Relaxed surfaces of Co7Ni2 (P-31m)

Miller indices refer to the conventional cell with roughly a = 4.2 Å, c = 6.0 Å. A slab's termination, or an adsorbate's site, needn't be the most stable one. Unless it was free, the lattice is the bulk crystal's, which may come from another functional.

A (11-21) slab (42 Co and 12 Ni atoms, net moment 78.4 μB), relaxed in PBEsol:
54
Lattice="7.3473 0 0 -3.6737 6.365 0 0 0 25.347" pbc="T T F"
Co -1.223 4.018 7.117
Co 1.223 4.018 7.117
Co 3.674 4.03 7.104
Co 3.674 6.337 7.738
Ni -1.241 6.363 7.716
Ni 1.241 6.363 7.716
Co 0 2.342 8.302
Co 2.445 2.362 8.323
Co 4.903 2.362 8.323
Co -2.447 4.72 9
Co 0 4.721 9.003
Co 2.447 4.72 9
Ni 1.225 0.713 9.671
Co 3.674 0.711 9.659
Ni 6.122 0.713 9.671
Co -1.223 3.065 10.318
Co 1.223 3.065 10.318
Co 3.674 3.071 10.319
Co -1.22 5.409 11.032
Co 1.22 5.409 11.032
Co 3.674 5.412 11.036
Co 0 1.413 11.674
Ni 2.45 1.414 11.672
Ni 4.898 1.414 11.672
Co 0 3.779 12.33
Co 2.45 3.778 12.332
Co 4.897 3.778 12.332
Co -2.45 6.121 13.015
Co 0 6.12 13.017
Co 2.45 6.121 13.015
Ni -1.224 2.12 13.675
Ni 1.224 2.12 13.675
Co 3.674 2.121 13.673
Co -1.22 4.49 14.315
Co 1.22 4.49 14.315
Co 3.674 4.487 14.311
Co 0 0.463 15.028
Co 2.451 0.469 15.029
Co 4.897 0.469 15.029
Co 0 2.823 15.688
Ni 2.448 2.821 15.676
Ni 4.899 2.821 15.676
Co -2.447 5.179 16.347
Co 0 5.178 16.344
Co 2.447 5.179 16.347
Co 1.229 1.172 17.024
Co 3.674 1.192 17.045
Co 6.118 1.172 17.024
Ni -1.241 3.536 17.631
Ni 1.241 3.536 17.631
Co 3.674 3.562 17.609
Co -1.223 5.881 18.23
Co 1.223 5.881 18.23
Co 3.674 5.869 18.243

A (11-23) slab (49 Co and 14 Ni atoms, net moment 92.5 μB), relaxed in PBEsol with the first 21 atoms held:
63
Lattice="7.3473 0 0 -3.6737 8.7465 0 0 0 23.7143" pbc="T T F"
Co 3.674 3.95 10.388
Co -1.222 3.953 10.391
Co 1.222 3.953 10.391
Ni 1.225 1.543 10.883
Co 3.674 1.543 10.883
Ni 6.123 1.543 10.883
Co -2.452 7.879 11.376
Co 0 7.882 11.379
Co 2.452 7.879 11.376
Co 0 5.493 11.843
Co 2.452 5.496 11.846
Co 4.896 5.496 11.846
Co 0 3.086 12.339
Ni 2.449 3.086 12.339
Ni 4.898 3.086 12.339
Co 0 0.679 12.834
Co 2.452 0.676 12.831
Co 4.896 0.676 12.831
Co -1.222 7.039 13.301
Co 1.222 7.039 13.301
Co 3.674 7.036 13.298
Co -1.222 3.216 7.093
Co 1.222 3.216 7.093
Co 3.674 3.206 7.097
Co 1.216 0.895 7.542
Co 3.674 0.865 7.526
Co 6.131 0.895 7.542
Ni -2.432 7.208 8.002
Co 0 7.167 8.032
Ni 2.432 7.208 8.002
Co 0 4.804 8.437
Co 2.453 4.789 8.446
Co 4.895 4.789 8.446
Co 0 2.413 8.937
Co 2.452 2.397 8.929
Co 4.895 2.397 8.929
Ni -1.222 8.734 9.411
Ni 1.222 8.734 9.411
Co 3.674 8.728 9.396
Co -1.229 6.33 9.905
Co 1.229 6.33 9.905
Co 3.674 6.334 9.893
Ni -1.224 4.64 13.807
Ni 1.224 4.64 13.807
Co 3.674 4.643 13.815
Co 1.22 2.237 14.311
Co 3.674 2.227 14.297
Co 6.127 2.237 14.311
Co -2.447 8.596 14.766
Co 0 8.597 14.766
Co 2.447 8.596 14.766
Ni -2.444 6.152 15.283
Co 0 6.182 15.268
Ni 2.444 6.152 15.283
Co 2.455 3.741 15.689
Co 4.893 3.741 15.689
Co 0 3.773 15.703
Co 0 1.358 16.185
Co 2.455 1.385 16.171
Co 4.893 1.385 16.171
Ni -1.229 7.743 16.612
Ni 1.229 7.743 16.612
Co 3.674 7.757 16.564

A (10-13) slab (42 Co and 12 Ni atoms, net moment 78.3 μB), relaxed in PBEsol with the first 24 atoms held:
54
Lattice="4.242 0 0 2.121 12.5489 0 0 0 25.1364" pbc="T T F"
Co 4.242 2.87 10.514
Co 3.532 7.058 10.524
Co 2.831 11.23 10.503
Ni 2.121 1.794 11.099
Co 1.415 5.985 11.108
Co 4.948 10.157 11.088
Ni 4.242 0.719 11.685
Co 3.536 4.905 11.696
Co 2.827 9.077 11.676
Co 1.411 3.832 12.28
Co 4.952 8.004 12.26
Co 4.242 12.192 12.27
Co 2.827 6.931 12.845
Co 3.536 2.759 12.865
Ni 2.121 11.117 12.856
Co 4.948 5.851 13.433
Ni 4.242 10.042 13.442
Co 1.415 1.679 13.453
Co 3.532 0.606 14.037
Co 2.831 4.778 14.017
Co 2.121 8.966 14.027
Co 0.706 3.704 14.601
Ni 4.242 7.891 14.613
Co 3.536 12.081 14.622
Co 1.406 0.889 7.144
Co 5.64 12.466 7.654
Co 3.531 11.353 8.24
Co 0.694 2.914 8.266
Ni 4.23 7.168 8.288
Co 2.836 1.914 8.731
Co 5.653 10.298 8.785
Co 2.113 6.121 8.855
Co 0.706 0.813 9.346
Ni 4.253 5.002 9.317
Co 3.545 9.213 9.342
Ni 2.135 3.948 9.882
Co 1.44 8.145 9.89
Co 4.956 12.313 9.91
Co 2.827 2.638 15.192
Ni 2.115 6.81 15.239
Co 5.659 10.987 15.215
Co 0.707 1.555 15.772
Co 4.244 5.73 15.783
Co 3.537 9.923 15.778
Co 2.803 0.458 16.411
Ni 2.13 4.665 16.362
Co 5.642 8.834 16.396
Ni 4.254 3.597 16.924
Co 3.543 7.815 16.88
Co 2.819 11.944 16.933
Co 2.144 2.492 17.43
Co 4.961 10.843 17.479
Ni 4.267 1.448 18.004
Co 2.832 9.859 17.98

A (10-13) slab (42 Co and 12 Ni atoms, net moment 78.6 μB), relaxed in PBEsol:
54
Lattice="4.242 0 0 2.121 12.5489 0 0 0 23.9932" pbc="T T F"
Ni 2.1 3.943 7.135
Co 1.393 8.098 7.155
Co 4.922 12.214 7.166
Co 4.229 2.904 7.697
Co 3.521 7.088 7.666
Co 2.816 11.234 7.657
Ni 2.13 1.776 8.153
Co 1.425 5.987 8.199
Co 4.953 10.131 8.18
Ni 4.255 0.721 8.723
Co 3.564 4.928 8.72
Co 2.845 9.094 8.717
Co 1.412 3.828 9.373
Co 4.951 8.005 9.374
Co 4.229 12.21 9.373
Co 3.53 2.753 9.945
Co 2.831 6.929 9.935
Ni 2.111 11.121 9.944
Co 1.413 1.675 10.543
Co 4.954 5.842 10.52
Ni 4.242 10.04 10.54
Co 3.538 0.61 11.128
Co 2.841 4.781 11.095
Co 2.131 8.967 11.109
Co 0.707 3.704 11.701
Ni 4.244 7.89 11.712
Co 3.536 12.078 11.724
Co 2.827 2.628 12.269
Ni 2.119 6.816 12.281
Co 5.656 11.001 12.292
Co 0.704 1.548 12.865
Co 4.232 5.739 12.884
Co 3.522 9.925 12.899
Co 2.829 0.482 13.45
Ni 2.121 4.666 13.453
Co 5.651 8.864 13.473
Ni 4.252 3.584 14.049
Co 2.833 11.953 14.048
Co 3.532 7.776 14.058
Co 2.134 2.496 14.62
Co 1.412 6.701 14.619
Co 4.951 10.878 14.621
Ni 4.229 1.436 15.27
Co 3.517 5.612 15.276
Co 2.799 9.778 15.273
Ni 2.112 0.381 15.84
Co 1.41 4.575 15.814
Co 4.938 8.719 15.794
Co 3.547 3.472 16.337
Co 2.842 7.618 16.327
Co 2.134 11.802 16.297
Co 1.441 2.492 16.827
Co 4.969 6.608 16.838
Ni 4.263 10.763 16.858

A (10-14) slab (56 Co and 16 Ni atoms, net moment 104.7 μB), relaxed in PBEsol:
72
Lattice="4.242 0 0 0 15.8728 0 0 0 24.6899" pbc="T T F"
Co 2.836 1.425 7.138
Ni 4.217 6.78 7.13
Co 1.415 12.076 7.154
Co 0.707 0.385 7.56
Co 2.1 5.669 7.588
Co 3.529 10.986 7.574
Ni 4.233 4.513 7.947
Co 1.416 9.843 7.998
Co 2.828 15.111 7.996
Ni 2.117 3.386 8.367
Co 3.544 8.725 8.395
Co 0.721 14.001 8.38
Co 4.241 2.274 8.83
Co 1.437 7.581 8.825
Co 2.855 12.862 8.832
Ni 2.111 1.147 9.345
Co 3.533 6.429 9.331
Co 0.718 11.725 9.343
Ni 4.232 0.004 9.817
Co 1.4 5.289 9.796
Co 2.838 10.586 9.797
Co 0.707 9.449 10.247
Co 3.524 4.153 10.252
Co 2.113 14.736 10.265
Co 1.407 3.034 10.729
Co 2.832 8.311 10.698
Ni 0.003 13.609 10.73
Co 3.543 1.896 11.198
Co 0.717 7.176 11.159
Ni 2.135 12.477 11.194
Co 2.823 6.039 11.634
Co 1.422 0.755 11.675
Co 0.009 11.341 11.67
Co 0.697 4.91 12.1
Ni 2.122 10.209 12.12
Co 3.539 15.502 12.139
Co 2.824 3.777 12.551
Ni 4.241 9.07 12.57
Co 1.424 14.368 12.59
Co 0.699 2.651 13.015
Co 2.112 7.938 13.02
Co 3.54 13.239 13.056
Co 2.82 1.51 13.492
Ni 4.228 6.802 13.496
Co 1.404 12.102 13.531
Co 0.714 0.372 13.961
Ni 2.118 5.669 13.96
Co 3.531 10.967 13.991
Co 0.008 4.543 14.425
Co 1.414 9.83 14.443
Co 2.839 15.126 14.438
Ni 2.131 3.401 14.873
Co 3.525 8.693 14.893
Co 0.721 13.989 14.894
Ni 0.01 2.259 15.344
Co 1.403 7.554 15.347
Co 2.83 12.849 15.359
Co 2.122 1.132 15.86
Co 3.508 6.417 15.857
Co 0.684 11.697 15.865
Ni 0.004 0.02 16.323
Co 1.4 5.278 16.31
Co 2.819 10.554 16.295
Co 3.535 4.168 16.694
Co 0.705 9.435 16.692
Ni 2.13 14.766 16.743
Co 1.414 3.021 17.13
Co 2.834 8.293 17.116
Co 0.021 13.61 17.101
Co 0.706 7.203 17.536
Co 3.527 1.981 17.552
Ni 2.146 12.498 17.56

A (20-23) slab (56 Co and 16 Ni atoms, net moment 104.7 μB), relaxed in PBEsol with the first 30 atoms held:
72
Lattice="4.242 0 0 2.121 16.2947 0 0 0 26.1871" pbc="T T F"
Ni 2.121 3.592 11.069
Co 2.827 9.017 11.059
Co 3.536 14.465 11.075
Co 0.71 0.454 11.512
Co 1.411 5.902 11.528
Co 2.121 11.325 11.52
Ni 4.242 2.764 11.971
Co 4.948 8.185 11.965
Co 5.657 13.634 11.981
Co 3.536 5.076 12.428
Ni 4.242 10.497 12.422
Co 4.948 15.922 12.412
Co 2.121 1.936 12.873
Co 2.831 7.359 12.865
Co 3.532 12.807 12.881
Co 1.415 4.244 13.333
Ni 2.121 9.669 13.324
Co 2.827 15.09 13.318
Ni 4.242 1.107 13.775
Co 4.948 6.532 13.765
Co 5.657 11.981 13.781
Co 3.532 3.418 14.234
Co 4.242 8.841 14.226
Co 4.952 14.264 14.218
Ni 2.121 0.279 14.677
Co 2.827 5.701 14.671
Co 3.536 11.149 14.686
Co 1.415 2.591 15.134
Ni 2.121 8.012 15.128
Co 2.827 13.437 15.118
Ni 4.254 15.475 7.16
Co 1.428 1.469 7.596
Co 0.696 3.738 8.044
Ni 2.116 14.675 7.976
Co 3.552 0.681 8.329
Ni 4.266 6.068 8.46
Co 2.837 2.958 8.79
Co 3.516 8.357 8.929
Co 4.249 13.844 8.882
Ni 2.124 5.25 9.241
Co 3.533 16.115 9.279
Co 2.808 10.652 9.366
Co 0.701 2.107 9.726
Co 1.404 7.568 9.685
Ni 2.135 12.969 9.701
Co 4.949 9.836 10.132
Co 4.237 4.43 10.17
Co 5.657 15.297 10.166
Co 2.833 1.291 10.594
Co 3.522 6.733 10.625
Ni 4.258 12.131 10.569
Co 0.689 4.892 15.616
Co 1.419 10.326 15.574
Co 2.112 15.732 15.575
Co 3.535 1.749 16.043
Co 4.957 12.603 16.01
Ni 4.242 7.188 16.078
Co 2.821 4.043 16.497
Co 3.539 9.492 16.511
Ni 4.247 14.912 16.465
Co 2.128 6.33 16.822
Co 1.41 0.935 16.913
Co 2.829 11.764 16.965
Co 0.706 3.207 17.337
Co 1.438 8.701 17.276
Ni 2.122 14.071 17.429
Co 4.96 10.974 17.729
Co 3.524 0.081 17.852
Co 4.249 13.26 18.149
Co 2.844 2.33 18.221
Co 3.541 15.597 18.612
Co 0.705 1.577 19.02
